Relaxed crystal structures

SrScGaSiO6 (P21/c), relaxed in r2SCAN:
{"group": "P2_1/n", "cell": {"a": 10.061, "b": 9.28, "c": 5.55, "beta": 104.88}, "sites": [["Sr", "4e", 0.0058, 0.3163, 0.2476], ["Sc", "4e", 0.0033, 0.9039, 0.258], ["Si", "4e", 0.2874, 0.0968, 0.2147], ["Ga", "4e", 0.2852, 0.9114, 0.7173], ["O", "4e", 0.1191, 0.0835, 0.1285], ["O", "4e", 0.0994, 0.9154, 0.6362], ["O", "4e", 0.3467, 0.2566, 0.2974], ["O", "4e", 0.3755, 0.7461, 0.8161], ["O", "4e", 0.3539, 0.0328, -0.0048], ["O", "4e", 0.3489, 0.9945, 0.4625]]}

SrGaAlSiO6 (P21/c), relaxed in r2SCAN:
{"group": "P2_1/n", "cell": {"a": 9.766, "b": 8.958, "c": 5.382, "beta": 105.28}, "sites": [["Sr", "4e", 0.0073, 0.3127, 0.2477], ["Al", "4e", 0.0035, 0.913, 0.2624], ["Si", "4e", 0.2839, 0.1013, 0.1948], ["Ga", "4e", 0.2846, 0.9034, 0.6958], ["O", "4e", 0.109, 0.0721, 0.114], ["O", "4e", 0.0941, 0.924, 0.6216], ["O", "4e", 0.3409, 0.2708, 0.269], ["O", "4e", 0.3819, 0.7348, 0.7977], ["O", "4e", 0.3539, 0.031, -0.0214], ["O", "4e", 0.3518, 1.0033, 0.4542]]}

SrLuGaSiO6 (P21/c), relaxed in r2SCAN:
{"group": "P2_1/n", "cell": {"a": 10.209, "b": 9.519, "c": 5.623, "beta": 104.61}, "sites": [["Sr", "4e", 0.0047, 0.3201, 0.249], ["Lu", "4e", 0.0048, 0.9006, 0.2553], ["Si", "4e", 0.2888, 0.094, 0.2244], ["Ga", "4e", 0.2856, 0.9129, 0.7277], ["O", "4e", 0.1232, 0.087, 0.1367], ["O", "4e", 0.1024, 0.9118, 0.6459], ["O", "4e", 0.349, 0.2477, 0.3117], ["O", "4e", 0.3743, 0.7531, 0.8279], ["O", "4e", 0.3528, 0.0332, 0.0025], ["O", "4e", 0.3463, 0.9902, 0.4659]]}

SrLaGaZrO6 (Pc), relaxed in r2SCAN:
{"group": "Pn", "cell": {"a": 5.649, "b": 5.676, "c": 7.994, "beta": 90.23}, "sites": [["Sr", "2a", 0.995, 0.7731, 0.25], ["La", "2a", 0.0086, 0.716, 0.748], ["Ga", "2a", 0.5003, 0.751, -0.0003], ["Zr", "2a", 0.0001, 0.2462, -0.001], ["O", "2a", 0.0816, 0.2376, 0.2555], ["O", "2a", 0.9364, 0.2682, 0.7442], ["O", "2a", 0.7063, 0.0305, 0.0405], ["O", "2a", 0.281, 0.4776, 0.9638], ["O", "2a", 0.7189, 0.0439, 0.4587], ["O", "2a", 0.269, 0.4711, 0.5361]]}

SrGa2SiO6 (P21/c), relaxed in r2SCAN:
{"group": "P2_1/n", "cell": {"a": 9.859, "b": 9.063, "c": 5.449, "beta": 105.34}, "sites": [["Sr", "4e", 0.0062, 0.3126, 0.2462], ["Ga", "4e", 0.0026, 0.909, 0.2607], ["Si", "4e", 0.2859, 0.0996, 0.2004], ["Ga", "4e", 0.2857, 0.9074, 0.7023], ["O", "4e", 0.1123, 0.0761, 0.1176], ["O", "4e", 0.0962, 0.9205, 0.6269], ["O", "4e", 0.3423, 0.2662, 0.2802], ["O", "4e", 0.376, 0.7379, 0.8088], ["O", "4e", 0.3548, 0.0325, -0.0163], ["O", "4e", 0.3514, 0.9995, 0.4553]]}

SrScGaGeO6 (P21/c), relaxed in r2SCAN:
{"group": "P2_1/n", "cell": {"a": 10.292, "b": 9.288, "c": 5.644, "beta": 105.07}, "sites": [["Sr", "4e", 0.0016, 0.3174, 0.2517], ["Sc", "4e", -0.001, 0.9056, 0.2582], ["Ge", "4e", 0.2864, 0.0969, 0.2159], ["Ga", "4e", 0.2838, 0.906, 0.7159], ["O", "4e", 0.1099, 0.0858, 0.1269], ["O", "4e", 0.1013, 0.9145, 0.6301], ["O", "4e", 0.3559, 0.2643, 0.3135], ["O", "4e", 0.3709, 0.7401, 0.8199], ["O", "4e", 0.3567, 0.029, -0.015], ["O", "4e", 0.3547, 0.9838, 0.4724]]}

Sr2ScGaO5 (Ima2), relaxed in HSEsol:
{"group": "Ima2", "cell": {"a": 14.954, "b": 5.875, "c": 5.645}, "sites": [["Sr", "8c", 0.1112, 0.0216, 0.495], ["Sc", "4a", 0, 0, 0.0013], ["Ga", "4b", 0.25, 0.9272, 0.9701], ["O", "8c", 0.9878, 0.2535, 0.2491], ["O", "8c", 0.144, 0.0666, 0.0236], ["O", "4b", 0.25, 0.8427, 0.6479]]}

SrLaGaO4 (Cmcm), relaxed in HSEsol:
{"group": "Cmcm", "cell": {"a": 5.385, "b": 12.467, "c": 5.388}, "sites": [["Sr", "4c", 0, 0.6058, 0.25], ["La", "4c", 0, 0.8891, 0.25], ["Ga", "4c", 0, 0.2545, 0.25], ["O", "4c", 0, 0.4128, 0.25], ["O", "4c", 0, 0.078, 0.25], ["O", "8d", 0.25, 0.25, 0]]}

SrLaGaZrO6 (P21), relaxed in HSEsol:
{"group": "P2_1", "cell": {"a": 5.592, "b": 5.612, "c": 7.937, "beta": 90.24}, "sites": [["La", "2a", 0.7466, 0.035, 0.0007], ["Sr", "2a", 0.7595, 0.9793, 0.4989], ["Ga", "2a", 0.2482, 0.0043, 0.7498], ["Zr", "2a", 0.7509, 0.5043, 0.7429], ["O", "2a", 0.8254, 0.4872, 0.0031], ["O", "2a", 0.6848, 0.5163, 0.4917], ["O", "2a", 0.4642, 0.2784, 0.7977], ["O", "2a", 0.039, 0.7242, 0.7234], ["O", "2a", 0.4774, 0.2871, 0.2018], ["O", "2a", 0.0296, 0.7136, 0.2766]]}

SrLaGaSnO6 (P21), relaxed in r2SCAN:
{"group": "P2_1", "cell": {"a": 5.619, "b": 5.616, "c": 7.956, "beta": 90.14}, "sites": [["La", "2a", 0.7487, 0.032, 0.0005], ["Sr", "2a", 0.7588, 0.9828, 0.4993], ["Ga", "2a", 0.2486, 0.0061, 0.7465], ["Sn", "2a", 0.7496, 0.5061, 0.7452], ["O", "2a", 0.8178, 0.4941, 0.0026], ["O", "2a", 0.6849, 0.5174, 0.4944], ["O", "2a", 0.468, 0.2793, 0.7949], ["O", "2a", 0.0376, 0.7263, 0.7255], ["O", "2a", 0.4773, 0.2867, 0.2051], ["O", "2a", 0.0295, 0.7178, 0.2741]]}

SrCaScGaO5 (Cm), relaxed in HSEsol:
{"group": "Im", "cell": {"a": 5.809, "b": 14.667, "c": 5.592, "beta": 90}, "sites": [["Sr", "4b", 0.02, 0.8611, 0.495], ["Ca", "4b", 0.9731, 0.6393, 0.4844], ["Sc", "4b", -0.003, 0.75, 0.0019], ["Ga", "2a", 0.9278, 0, 0.9699], ["Ga", "2a", 0.0679, 0.5, 0.9705], ["O", "4b", 0.2464, 0.735, 0.2535], ["O", "4b", 0.7369, 0.7675, 0.2456], ["O", "4b", 0.082, 0.8947, 0.0261], ["O", "4b", 0.9288, 0.606, 0.0463], ["O", "2a", 0.8435, 0, 0.6454], ["O", "2a", 0.1434, 0.5, 0.6379]]}

SrNdGaO4 (I4mm), relaxed in r2SCAN:
{"group": "I4mm", "cell": {"a": 3.82, "c": 12.461}, "sites": [["Ga", "2a", 0, 0, 0], ["Nd", "2a", 0, 0, 0.354], ["Sr", "2a", 0, 0, 0.6374], ["O", "2a", 0, 0, 0.1637], ["O", "2a", 0, 0, 0.8292], ["O", "4b", 0.5, 0, 0.9865]]}

SrNdGaO4 (Aem2), relaxed in HSEsol:
{"group": "Aem2", "cell": {"a": 5.387, "b": 5.35, "c": 12.293}, "sites": [["Ga", "4c", 0.2514, 0.25, 0], ["Nd", "4c", 0.237, 0.25, 0.3538], ["Sr", "4c", 0.2518, 0.25, 0.6369], ["O", "4c", 0.267, 0.25, 0.1633], ["O", "4c", 0.2175, 0.25, 0.8287], ["O", "4a", 0, 0, 0.9932], ["O", "4b", 0.5, 0, 0.9791]]}

SrNdGaO4 (Aem2), relaxed in r2SCAN:
{"group": "Aem2", "cell": {"a": 5.432, "b": 5.402, "c": 12.433}, "sites": [["Ga", "4c", 0.2512, 0.25, 0], ["Nd", "4c", 0.2378, 0.25, 0.3539], ["Sr", "4c", 0.2515, 0.25, 0.6373], ["O", "4c", 0.2649, 0.25, 0.1637], ["O", "4c", 0.2196, 0.25, 0.8293], ["O", "4a", 0, 0, 0.993], ["O", "4b", 0.5, 0, 0.9803]]}

SrNdGaO4 (P4/nmm), relaxed in r2SCAN:
{"group": "P4/nmm", "origin": 2, "cell": {"a": 3.891, "c": 12.754}, "sites": [["Sr", "2c", 0.25, 0.25, 0.3923], ["Nd", "2c", 0.25, 0.25, 0.0989], ["Ga", "2c", 0.25, 0.25, 0.7304], ["O", "4f", 0.75, 0.25, 0.2401], ["O", "2c", 0.25, 0.25, 0.5844], ["O", "2a", 0.75, 0.25, 0]]}

SrNdGaO4 (Pnma), relaxed in r2SCAN:
{"group": "Pnma", "cell": {"a": 11.899, "b": 6.918, "c": 5.461}, "sites": [["Sr", "4a", 0, 0, 0], ["Nd", "4c", 0.2809, 0.25, 0.999], ["Ga", "4c", 0.1013, 0.25, 0.4417], ["O", "4c", 0.1057, 0.25, 0.7735], ["O", "4c", 0.4561, 0.25, 0.1893], ["O", "8d", 0.1722, 0.042, 0.281]]}

SrNdGaO4 (P21/c), relaxed in r2SCAN:
{"group": "P2_1/n", "cell": {"a": 5.828, "b": 7.14, "c": 9.659, "beta": 96.81}, "sites": [["Sr", "4e", 0.2713, 0.3554, 0.5683], ["Nd", "4e", 0.2912, 0.9973, 0.3053], ["Ga", "4e", 0.2313, 0.7807, 0.585], ["O", "4e", 0.3016, 0.0255, 0.5611], ["O", "4e", -0.0066, 0.7516, 0.6916], ["O", "4e", 0.5071, 0.6618, 0.646], ["O", "4e", 0.1613, 0.6686, 0.4107]]}
